Relaxed surfaces of AlSe (P63/mmc)

Miller indices refer to the conventional cell with roughly a = 3.8 Å, c = 15.9 Å. A slab's termination, or an adsorbate's site, needn't be the most stable one. Unless it was free, the lattice is the bulk crystal's, which may come from another functional.

A (0001) slab (4 Al and 4 Se atoms), relaxed in r2SCAN+rVV10:
8
Lattice="3.7058 0 0 -1.8529 3.2093 0 0 0 26.7979" pbc="T T F"
Se 0 2.14 6.797
Al 1.853 1.07 7.96
Al 1.853 1.07 10.54
Se 0 2.14 11.703
Se 1.853 1.07 15.095
Al 0 2.14 16.258
Al 0 2.14 18.838
Se 1.853 1.07 20.001

A (0001) slab (8 Al and 8 Se atoms), relaxed in r2SCAN+rVV10 with the first 8 atoms held:
16
Lattice="3.7058 0 0 -1.8529 3.2093 0 0 0 42.8559" pbc="T T F"
Se 1.853 1.07 14.989
Al 0 2.14 16.137
Al 0 2.14 18.69
Se 1.853 1.07 19.838
Se 0 2.14 23.018
Al 1.853 1.07 24.166
Al 1.853 1.07 26.719
Se 0 2.14 27.867
Se 0 2.14 6.702
Al 1.853 1.07 7.865
Al 1.853 1.07 10.442
Se 0 2.14 11.605
Se 1.853 1.07 31.251
Al 0 2.14 32.414
Al 0 2.14 34.991
Se 1.853 1.07 36.153
